Relaxed crystal structures

Nb2O3 (P6322), relaxed in r2SCAN:
{"group": "P6_322", "cell": {"a": 5.056, "c": 10.97}, "sites": [["Nb", "2c", "1/3", "2/3", 0.25], ["Nb", "6g", 0.3311, 0, 0], ["O", "12i", 0.6566, -0.009, 0.1186]]}

ScNbO4 (C2/c), relaxed in r2SCAN:
{"group": "I2/a", "cell": {"a": 5.042, "b": 10.556, "c": 4.954, "beta": 93.32}, "sites": [["Sc", "4e", 0.25, 0.1217, 0], ["Nb", "4e", 0.25, 0.6375, 0], ["O", "8f", -0.0037, 0.7167, 0.2197], ["O", "8f", 0.9324, 0.4635, 0.2571]]}
